Relaxed structures: bilayer ThNI

The layers stand free in vacuum.

One layer alone (2 I, 2 N and 2 Th atoms), relaxed in r2SCAN+rVV10:
6
Lattice="4.1034 0 0 0 4.1034 0 0 0 30.24" pbc="T T F"
I 2.052 0 16.637
Th 0 2.052 18.63
N 0 0 19.769
N 2.052 2.052 19.769
Th 2.052 0 20.908
I 0 2.052 22.901
